Relaxed surfaces of Zn4GaIn15O4N16 (P1)

Miller indices refer to the conventional cell with roughly a = 17.4 Å, b = 6.0 Å, c = 5.6 Å, alpha = 90.0°, beta = 90.0°, gamma = 90.0°. A slab's termination, or an adsorbate's site, needn't be the most stable one. Unless it was free, the lattice is the bulk crystal's, which may come from another functional.

A (100) slab (1 Ga, 15 In, 16 N, 4 O and 4 Zn atoms), relaxed in r2SCAN+rVV10 with the first 16 atoms held:
40
Lattice="5.5795 0 0 0.0004 5.9788 0 0 0 30.0912" pbc="T T F"
N 0.62 1.952 12.317
N 3.411 4.012 12.322
In 5.563 4 12.295
In 2.77 1.971 12.359
In 5.529 0.982 14.093
N 0.601 4.923 14.134
In 2.741 4.982 14.095
N 3.395 1.034 14.173
Zn 2.784 1.967 15.806
O 0.688 2.064 15.8
O 3.479 3.903 15.803
Zn 5.577 4.005 15.791
N 3.394 1.035 17.443
N 0.601 4.928 17.444
In 5.53 0.985 17.508
In 2.74 4.984 17.508
O 3.516 0.874 7.21
Zn 5.39 0.819 7.526
O 0.724 5.101 7.467
Zn 2.633 5.193 7.525
In 2.741 2.095 8.735
N 0.595 2.154 8.728
N 3.604 4.033 8.74
Ga 5.538 3.988 8.809
N 0.599 4.912 10.436
N 3.396 1.041 10.522
In 5.558 1.017 10.502
In 2.772 4.97 10.519
N 0.616 1.948 19.291
In 2.766 1.972 19.26
N 3.405 4.016 19.29
In 5.555 3.992 19.26
N 3.416 1.022 21.092
In 5.56 0.994 21.135
N 0.626 4.942 21.092
In 2.77 4.97 21.135
In 2.641 2.13 22.743
In 5.431 3.835 22.743
N 0.6 1.903 22.967
N 3.39 4.062 22.968

A (110) slab (2 Ga, 30 In, 32 N, 8 O and 8 Zn atoms), relaxed in r2SCAN+rVV10 with the first 32 atoms held:
80
Lattice="5.5795 0 0 -0.0061 18.3627 0 0 0 24.9804" pbc="T T F"
N 3.395 1.893 10.629
In 5.529 1.952 10.554
N 3.387 11.014 10.647
In 5.531 11 10.595
N 0.62 3.946 10.896
In 2.77 3.913 10.928
N 0.611 13.015 10.919
In 2.762 13.035 10.932
Ga 5.533 7.879 11.689
N 3.602 7.974 11.706
In 5.524 17.085 11.664
N 3.388 17.163 11.69
Zn 2.784 0.65 12.041
O 0.688 0.688 12.131
Zn 2.815 9.76 12.067
O 0.659 9.658 12.154
N 3.411 4.609 12.847
In 5.563 4.63 12.826
N 3.407 13.725 12.85
In 5.554 13.692 12.851
N 0.609 6.699 13.088
In 2.773 6.64 13.155
N 0.615 15.721 13.161
In 2.763 15.748 13.163
O 3.479 1.281 13.872
O 3.477 10.413 13.892
Zn 5.577 1.325 13.964
Zn -0.002 10.412 14.012
N 0.601 3.19 14.296
In 2.741 3.246 14.339
N 0.602 12.274 14.32
In 2.736 12.377 14.353
N 3.401 11.697 7.044
N 3.402 2.589 7.05
In 5.441 2.757 7.312
In 5.441 11.846 7.305
N 0.601 4.707 7.422
N 0.602 13.79 7.4
In 2.643 4.449 7.594
In 2.645 13.557 7.586
O 3.549 8.5 8.382
O 3.548 17.73 8.367
N 0.629 1.238 8.608
In 2.767 1.285 8.611
N 0.632 10.361 8.626
In 2.765 10.421 8.621
Zn 5.451 17.822 8.617
Zn 5.435 8.605 8.703
In 5.562 14.425 9.345
N 3.411 5.307 9.389
In 5.56 5.353 9.364
N 3.409 14.429 9.383
N 0.615 16.436 9.732
In 2.744 16.422 9.776
N 0.613 7.328 9.947
In 2.749 7.276 9.867
In -0.002 7.231 15.12
N 3.435 7.208 15.118
N 3.424 16.378 15.113
In 5.566 16.36 15.134
N 0.619 0.031 15.358
N 0.644 9.234 15.493
In 2.737 18.353 15.495
In 2.771 9.168 15.573
N 3.43 3.849 16.321
In 5.563 3.96 16.256
N 3.416 13.031 16.327
In 5.555 13.099 16.263
In 2.652 5.797 16.477
In 2.639 14.978 16.483
N 0.607 5.919 16.655
N 0.59 15.06 16.695
Ga 5.409 10.092 16.953
In 5.381 0.801 17.148
N 3.642 9.905 17.334
N 3.361 0.628 17.42
Zn 2.681 2.406 17.399
Zn 2.709 11.553 17.401
O 0.774 11.566 17.517
O 0.772 2.55 17.616

A (1-10) slab (2 Ga, 30 In, 32 N, 8 O and 8 Zn atoms), relaxed in r2SCAN+rVV10 with the first 32 atoms held:
80
Lattice="5.5795 0 0 -0.0068 18.3811 0 0 0 24.9549" pbc="T T F"
In 5.529 1.311 10.633
N 3.387 10.351 10.632
In 5.531 10.371 10.583
N 3.395 1.218 10.655
O 0.659 8.354 10.986
Zn 2.814 8.488 10.981
Zn 2.777 17.751 11.004
O 0.681 17.725 11.098
N 3.41 4.649 11.824
In 5.56 4.707 11.836
N 3.404 13.797 11.799
In 5.554 13.803 11.792
In 2.77 2.626 12.134
N 0.62 2.673 12.13
N 0.61 11.76 12.079
In 2.762 11.768 12.101
O 3.476 7.879 12.821
O 3.472 17.121 12.835
Zn -0.003 7.805 12.915
Zn 5.57 17.099 12.935
N 0.594 15.235 13.267
In 2.733 15.156 13.298
In 2.746 5.936 13.386
N 0.597 5.971 13.468
N 3.407 11.131 14.037
In 5.554 11.105 14.018
N 3.411 1.994 14.075
In 5.563 2.023 14.072
N 0.601 9.083 14.303
N 0.594 18.365 14.344
In 2.741 0.001 14.412
In 2.736 9.144 14.393
O 3.539 9.725 7.332
O 3.57 0.66 7.362
Zn 5.481 0.548 7.604
Zn 5.434 9.554 7.626
N 0.575 17.152 7.581
N 0.576 7.804 7.822
In 2.6 17.29 7.84
In 2.607 7.99 7.933
N 3.394 4.033 8.307
N 3.385 13.129 8.271
In 5.441 3.972 8.545
In 5.43 13.011 8.493
N 0.627 11.054 8.623
N 0.637 2.009 8.676
In 2.778 2.07 8.718
In 2.763 11.166 8.678
Ga 5.541 7.195 9.515
In 5.532 16.428 9.469
N 3.619 7.26 9.626
N 3.407 16.464 9.605
N 0.633 14.441 9.839
In 2.778 14.433 9.821
In 2.784 5.311 9.876
N 0.632 5.423 9.903
N 3.62 5.323 15.247
Ga 5.548 5.29 15.176
N 3.404 14.512 15.235
In 5.533 14.494 15.188
In 2.783 3.395 15.644
N 0.622 3.498 15.565
N 0.615 12.494 15.579
In 2.769 12.508 15.63
Zn 2.67 6.619 16.32
N 3.409 8.4 16.327
In 5.548 8.397 16.291
Zn 2.66 15.897 16.347
O 0.751 6.454 16.443
N 3.415 17.669 16.36
In 5.551 17.737 16.353
O 0.756 15.814 16.587
In 5.427 11.558 17.343
In 5.454 2.56 17.353
N 3.406 2.739 17.578
N 3.39 11.821 17.558
In 2.669 0.797 17.671
In 2.642 9.88 17.653
N 0.619 0.69 17.882
N 0.599 9.688 17.867

A (010) slab (2 Ga, 30 In, 32 N, 8 O and 8 Zn atoms), relaxed in r2SCAN+rVV10 with the first 40 atoms held:
80
Lattice="5.5795 0 0 -0.0064 17.3719 0 0 0 24.4084" pbc="T T F"
O 3.478 0.02 10.156
Ga 5.533 6.969 10.24
In 5.531 10.277 10.222
In 5.554 13.915 10.25
Zn 5.576 0.032 10.258
N 3.41 3.5 10.271
In 5.562 3.527 10.258
N 3.602 7.054 10.287
N 3.387 10.273 10.276
N 3.404 13.911 10.258
N 0.6 1.687 11.179
In 2.741 1.726 11.238
In 2.773 5.32 11.223
N 0.609 5.398 11.179
Zn 2.814 8.625 11.211
N 0.61 12.077 11.185
In 2.762 12.092 11.204
N 0.594 15.749 11.178
In 2.733 15.685 11.234
O 0.659 8.5 11.26
O 3.476 8.648 13.149
In 5.529 1.725 13.217
In 5.56 5.328 13.25
N 3.407 12.119 13.242
In 5.554 12.088 13.232
In 5.523 15.682 13.214
N 3.395 1.645 13.268
N 3.41 5.269 13.257
Zn -0.003 8.608 13.262
N 3.388 15.747 13.264
Zn 2.784 0.01 14.199
N 0.62 3.5 14.189
In 2.77 3.457 14.209
N 0.601 10.268 14.159
In 2.736 10.355 14.224
N 0.615 13.905 14.186
In 2.763 13.93 14.197
O 0.688 0.016 14.296
In 2.746 6.994 14.315
N 0.597 7.054 14.382
N 3.372 5.288 7.172
N 3.38 12.126 7.155
N 3.348 1.666 7.26
O 3.551 8.663 7.335
N 3.343 15.742 7.258
In 5.414 12.099 7.389
In 5.357 1.735 7.477
In 5.399 5.314 7.462
In 5.354 15.675 7.467
Zn 5.424 8.644 7.662
Zn 2.796 0.017 8.087
In 2.795 3.489 8.129
In 2.79 13.914 8.12
N 0.658 3.506 8.175
N 0.644 10.319 8.164
In 2.77 10.403 8.183
N 0.651 13.9 8.162
O 0.719 0.019 8.283
In 2.77 6.973 8.279
N 0.632 7.034 8.404
O 3.5 0.016 16.18
In 0.006 3.541 16.322
N 3.442 3.509 16.306
Ga -0.002 6.956 16.252
N 3.635 7.037 16.308
N 3.423 10.3 16.287
In 5.558 10.316 16.251
In -0.003 13.883 16.325
N 3.435 13.888 16.291
Zn 0.004 0.027 16.373
Zn 2.665 8.621 16.86
In 2.565 1.734 16.994
O 0.757 8.516 17.014
In 2.559 15.666 16.984
In 2.649 5.33 17.059
N 0.606 5.396 17.149
In 2.62 12.085 17.059
N 0.548 1.697 17.177
N 0.544 15.728 17.171
N 0.58 12.067 17.258
